Relaxed structures from a DFT study of gaseous InCl2(OtBu); name: (tert-butoxo)dichloroindium

They can include metastable forms and fragments. An ion may have rearranged or come apart. Learned potentials proposed many of the starting structures.

The neutral form of InCl2(OtBu) (4 C, 2 Cl, 9 H, 1 In and 1 O atoms, singlet), relaxed in ωB97X-D3(BJ):
17
pbc="F F F"
In -0.784 2.029 -1.413
Cl -2.582 3.124 -2.318
Cl 1.29 2.934 -1.829
C 0.82 -0.887 -0.861
C -0.116 -0.356 0.227
C 0.651 0.509 1.231
C -0.824 -1.509 0.941
O -1.164 0.421 -0.377
H 1.599 -1.539 -0.434
H 0.248 -1.468 -1.601
H 1.335 -0.059 -1.378
H -0.042 0.924 1.979
H 1.166 1.342 0.722
H 1.42 -0.077 1.758
H -1.52 -1.116 1.697
H -1.401 -2.104 0.217
H -0.096 -2.169 1.439

The cation of InCl2(OtBu) (4 C, 2 Cl, 9 H, 1 In and 1 O atoms, charge +1, doublet), relaxed in ωB97X-D3(BJ):
17
pbc="F F F"
In -0.652 2.28 -1.329
Cl -2.414 3.206 -0.308
Cl 1.178 2.55 -2.592
C 1.106 -1.019 -0.719
C -0.124 -0.381 0.083
C 0.369 0.69 1.054
C -0.925 -1.512 0.736
O -0.837 0.163 -0.961
H 1.717 -1.495 0.063
H 0.743 -1.768 -1.433
H 1.682 -0.238 -1.232
H -0.485 1.199 1.53
H 1.023 1.426 0.544
H 0.981 0.253 1.856
H -1.796 -1.089 1.26
H -1.276 -2.228 -0.019
H -0.291 -2.036 1.465

The anion of InCl2(OtBu) (4 C, 2 Cl, 9 H, 1 In and 1 O atoms, charge -1, doublet), relaxed in ωB97X-D3(BJ):
17
pbc="F F F"
In 2.232 -1.33 1.115
Cl 1.501 -1.465 3.445
Cl 3.419 0.81 0.911
C 0.366 0.667 -1.429
C -0.259 -0.174 -0.303
C -1.632 -0.699 -0.754
C -0.432 0.689 0.957
O 0.543 -1.303 -0.044
H 1.358 1.031 -1.121
H 0.49 0.044 -2.33
H -0.264 1.538 -1.686
H -1.509 -1.343 -1.64
H -2.081 -1.304 0.049
H -2.323 0.125 -1.008
H -0.823 0.075 1.783
H -1.123 1.531 0.778
H 0.536 1.109 1.276
